Relaxed surfaces of ZrTi7N8 (Fm-3m)

Miller indices refer to the conventional cell with roughly a = 8.6 Å. A slab's termination, or an adsorbate's site, needn't be the most stable one. Unless it was free, the lattice is the bulk crystal's, which may come from another functional.

A (100) slab with O added as an adsorbate (N16OTi14Zr2), relaxed in r2SCAN with the first 16 atoms held:
33
Lattice="6.0591 0 0 0 6.0591 0 0 0 21.4789" pbc="T T F"
N 3.03 3.03 6.202
N 0 0 6.268
N 3.03 0 6.291
N 0 3.03 6.291
Ti 1.503 1.503 6.424
Ti 4.556 1.503 6.424
Ti 1.503 4.556 6.424
Ti 4.556 4.556 6.424
Ti 0 0 8.444
Ti 3.03 0 8.444
N 1.478 1.478 8.444
N 4.581 1.478 8.444
Ti 0 3.03 8.444
Zr 3.03 3.03 8.444
N 1.478 4.581 8.444
N 4.581 4.581 8.444
Ti 1.456 1.557 10.543
Ti 4.603 1.556 10.543
Ti 1.456 4.503 10.543
Ti 4.603 4.503 10.543
N 0 0 10.621
N 3.029 0 10.615
N 0 3.03 10.588
N 3.029 3.03 10.655
Ti 3.029 0 12.539
Ti 3.029 3.03 12.587
N 1.576 1.525 12.703
N 4.482 1.525 12.703
N 1.576 4.534 12.703
N 4.482 4.534 12.703
Zr 6.058 0 12.751
Ti 6.058 3.03 13.151
O 0 3.03 14.783

A (100) slab with O added as an adsorbate (N16OTi14Zr2), relaxed in r2SCAN with the first 16 atoms held:
33
Lattice="6.0591 0 0 0 6.0591 0 0 0 21.4789" pbc="T T F"
N 3.03 3.03 6.202
N 0 0 6.268
N 3.03 0 6.291
N 0 3.03 6.291
Ti 1.503 1.503 6.424
Ti 4.556 1.503 6.424
Ti 1.503 4.556 6.424
Ti 4.556 4.556 6.424
Ti 0 0 8.444
Ti 3.03 0 8.444
N 1.478 1.478 8.444
N 4.581 1.478 8.444
Ti 0 3.03 8.444
Zr 3.03 3.03 8.444
N 1.478 4.581 8.444
N 4.581 4.581 8.444
N 0 0 10.58
N 3.03 0 10.591
Ti 1.452 1.452 10.565
Ti 4.608 1.452 10.565
N 0 3.029 10.591
Ti 1.452 4.607 10.565
Ti 4.608 4.607 10.565
N 3.03 3.029 10.666
Ti 0.001 3.028 12.558
Ti 3.031 3.028 12.58
Ti 3.031 6.058 12.558
N 1.557 1.555 12.684
N 4.504 1.555 12.684
N 1.557 4.502 12.685
N 4.504 4.502 12.684
Zr 0.001 6.058 13.377
O 6.058 0.001 15.137

A (100) slab with O added as an adsorbate (N16OTi14Zr2), relaxed in r2SCAN with the first 16 atoms held:
33
Lattice="6.0591 0 0 0 6.0591 0 0 0 21.4789" pbc="T T F"
N 1.552 1.552 6.212
N 4.507 1.552 6.212
N 1.552 4.507 6.212
N 4.507 4.507 6.212
Zr 0 0 6.282
Ti 3.03 0 6.405
Ti 0 3.03 6.405
Ti 3.03 3.03 6.38
N 3.03 3.03 8.34
N 0 0 8.444
N 3.03 0 8.392
Ti 1.515 1.515 8.392
Ti 4.544 1.515 8.392
N 0 3.03 8.392
Ti 1.515 4.544 8.392
Ti 4.544 4.544 8.392
Ti 0.036 0.036 10.517
Ti 2.99 0.039 10.501
N 1.479 1.479 10.527
Ti 0.038 2.99 10.501
Zr 3.005 3.006 10.524
N 4.586 1.478 10.566
N 1.478 4.586 10.566
N 4.581 4.581 10.596
Ti 4.59 1.497 12.562
N 6.057 3.066 12.636
Ti 1.497 4.591 12.562
Ti 4.555 4.555 12.559
N 3.065 6.058 12.636
N 3.083 3.083 12.734
N 6.05 6.051 12.671
Ti 1.544 1.545 13.154
O 1.508 1.509 14.775
